Relaxed structures from a DFT study of atomic Br adsorbed on bare NiAl(110)

They can include metastable forms and reference structures, such as a clean host or a free molecule. Learned potentials proposed many of the starting structures, and made any amorphous part.

A slab (Al32BrNi32), relaxed in rev-vdW-DF2 with the first 32 atoms held:
65
Lattice="11.5225 0 0 -5.7612 8.1476 0 0 0 23.1863" pbc="T T F"
Al 1.441 0 5.04
Al 4.321 0 5.04
Al 7.202 0 5.04
Al 10.082 0 5.04
Ni 0 2.037 5.04
Ni 2.88 2.037 5.04
Ni 5.761 2.037 5.04
Ni 8.641 2.037 5.04
Al -1.441 4.074 5.04
Al 1.441 4.074 5.04
Al 4.321 4.074 5.04
Al 7.202 4.074 5.04
Ni -2.88 6.111 5.04
Ni 0 6.111 5.04
Ni 2.88 6.111 5.04
Ni 5.761 6.111 5.04
Ni 0 0 7.078
Ni 2.88 0 7.078
Ni 5.761 0 7.078
Ni 8.641 0 7.078
Al -1.441 2.037 7.078
Al 1.441 2.037 7.078
Al 4.321 2.037 7.078
Al 7.202 2.037 7.078
Ni -2.88 4.074 7.078
Ni 0 4.074 7.078
Ni 2.88 4.074 7.078
Ni 5.761 4.074 7.078
Al -4.321 6.111 7.078
Al -1.441 6.111 7.078
Al 1.441 6.111 7.078
Al 4.321 6.111 7.078
Al 1.435 0.008 9.128
Al 4.323 0.013 9.119
Al 7.206 0.008 9.13
Al 10.082 0.001 9.113
Ni -0.007 2.045 9.076
Ni 2.886 2.036 9.126
Ni 5.755 2.037 9.123
Ni 8.651 2.044 9.072
Al -1.438 4.077 9.104
Al 1.432 4.081 9.099
Al 4.32 4.093 9.105
Al 7.21 4.082 9.098
Ni -2.88 6.134 9.1
Ni 0.005 6.134 9.102
Ni 2.876 6.11 9.086
Ni 5.761 6.112 9.08
Ni 8.667 0.011 11.046
Ni 11.499 0.008 11.046
Ni 0.005 4.08 11.034
Ni 2.861 4.092 11.023
Ni 5.783 4.094 11.023
Ni 8.636 4.078 11.034
Ni -2.908 8.128 11.061
Ni 0.03 8.131 11.069
Al -1.437 2.052 11.248
Al 1.405 2.056 11.217
Al 7.238 2.054 11.21
Al 4.32 2.153 11.218
Al -1.438 6.047 11.17
Al 1.46 6.113 11.248
Al 7.183 6.114 11.24
Al 4.318 6.111 11.251
Br 4.324 0.501 13.152

A slab (Al32BrNi32), relaxed in vdW-DF2 with the first 32 atoms held:
65
Lattice="11.7522 0 0 -5.8761 8.3101 0 0 0 23.6486" pbc="T T F"
Al 1.469 0 5.141
Al 4.407 0 5.141
Al 7.346 0 5.141
Al 10.283 0 5.141
Ni 0 2.078 5.141
Ni 2.938 2.078 5.141
Ni 5.876 2.078 5.141
Ni 8.814 2.078 5.141
Al -1.469 4.155 5.141
Al 1.469 4.155 5.141
Al 4.407 4.155 5.141
Al 7.346 4.155 5.141
Ni -2.938 6.233 5.141
Ni 0 6.233 5.141
Ni 2.938 6.233 5.141
Ni 5.876 6.233 5.141
Ni 0 0 7.219
Ni 2.938 0 7.219
Ni 5.876 0 7.219
Ni 8.814 0 7.219
Al -1.469 2.078 7.219
Al 1.469 2.078 7.219
Al 4.407 2.078 7.219
Al 7.346 2.078 7.219
Ni -2.938 4.155 7.219
Ni 0 4.155 7.219
Ni 2.938 4.155 7.219
Ni 5.876 4.155 7.219
Al -4.407 6.233 7.219
Al -1.469 6.233 7.219
Al 1.469 6.233 7.219
Al 4.407 6.233 7.219
Ni -0.007 2.076 9.241
Ni 8.82 2.077 9.242
Ni -2.942 6.226 9.241
Ni 0.005 6.226 9.243
Ni 2.933 6.236 9.243
Ni 5.88 6.236 9.241
Al 1.461 0.003 9.294
Al 7.353 0.001 9.294
Ni 2.957 2.076 9.312
Ni 5.859 2.076 9.309
Al -1.468 4.157 9.305
Al 1.462 4.151 9.294
Al 4.406 4.159 9.316
Al 7.352 4.15 9.294
Al -1.468 8.304 9.316
Al 4.405 8.306 9.304
Ni 2.907 4.154 11.245
Ni 5.905 4.157 11.245
Ni -2.968 8.303 11.245
Ni 0.033 8.306 11.245
Ni -2.932 4.161 11.269
Ni -0.005 4.159 11.267
Ni 2.944 8.301 11.268
Ni 5.87 8.3 11.269
Al 1.433 2.076 11.455
Al 7.38 2.075 11.456
Al 10.283 2.075 11.473
Al -1.464 6.241 11.466
Al 1.469 6.23 11.487
Al 4.402 6.219 11.466
Al 7.345 6.231 11.479
Al 4.408 2.076 11.718
Br 4.398 2.063 14.12

A slab (Al32BrNi32), relaxed in RPBE with the first 32 atoms held:
65
Lattice="11.6665 0 0 -5.8332 8.2494 0 0 0 23.4761" pbc="T T F"
Al 1.459 0 5.104
Al 4.375 0 5.104
Al 7.292 0 5.104
Al 10.208 0 5.104
Ni 0 2.063 5.104
Ni 2.916 2.063 5.104
Ni 5.833 2.063 5.104
Ni 8.749 2.063 5.104
Al -1.459 4.125 5.104
Al 1.459 4.125 5.104
Al 4.375 4.125 5.104
Al 7.292 4.125 5.104
Ni -2.916 6.188 5.104
Ni 0 6.188 5.104
Ni 2.916 6.188 5.104
Ni 5.833 6.188 5.104
Ni 0 0 7.166
Ni 2.916 0 7.166
Ni 5.833 0 7.166
Ni 8.749 0 7.166
Al -1.459 2.063 7.166
Al 1.459 2.063 7.166
Al 4.375 2.063 7.166
Al 7.292 2.063 7.166
Ni -2.916 4.125 7.166
Ni 0 4.125 7.166
Ni 2.916 4.125 7.166
Ni 5.833 4.125 7.166
Al -4.375 6.188 7.166
Al -1.459 6.188 7.166
Al 1.459 6.188 7.166
Al 4.375 6.188 7.166
Al 1.454 0.011 9.248
Al 4.378 0.016 9.239
Al 10.208 0.003 9.23
Ni -0.008 2.073 9.184
Ni 2.924 2.065 9.241
Ni 5.825 2.066 9.239
Ni 8.759 2.072 9.181
Al -1.456 4.132 9.223
Al 1.45 4.134 9.216
Al 4.374 4.147 9.224
Al 7.301 4.135 9.216
Ni -2.918 6.214 9.209
Ni 0.005 6.213 9.211
Ni 2.912 6.19 9.196
Ni 5.835 6.192 9.19
Al 7.295 0.012 9.251
Ni 8.778 0.015 11.195
Ni 11.64 0.012 11.195
Ni -2.922 4.135 11.184
Ni 0.004 4.136 11.183
Ni 2.896 4.146 11.171
Ni 5.855 4.147 11.171
Ni -2.94 8.235 11.213
Ni 0.025 8.238 11.223
Al 1.42 2.085 11.334
Al 7.331 2.084 11.328
Al -1.457 6.132 11.294
Al -1.456 2.082 11.365
Al 4.375 2.176 11.36
Al 1.477 6.194 11.364
Al 4.372 6.19 11.368
Al 7.274 6.196 11.358
Br 4.385 0.581 13.352
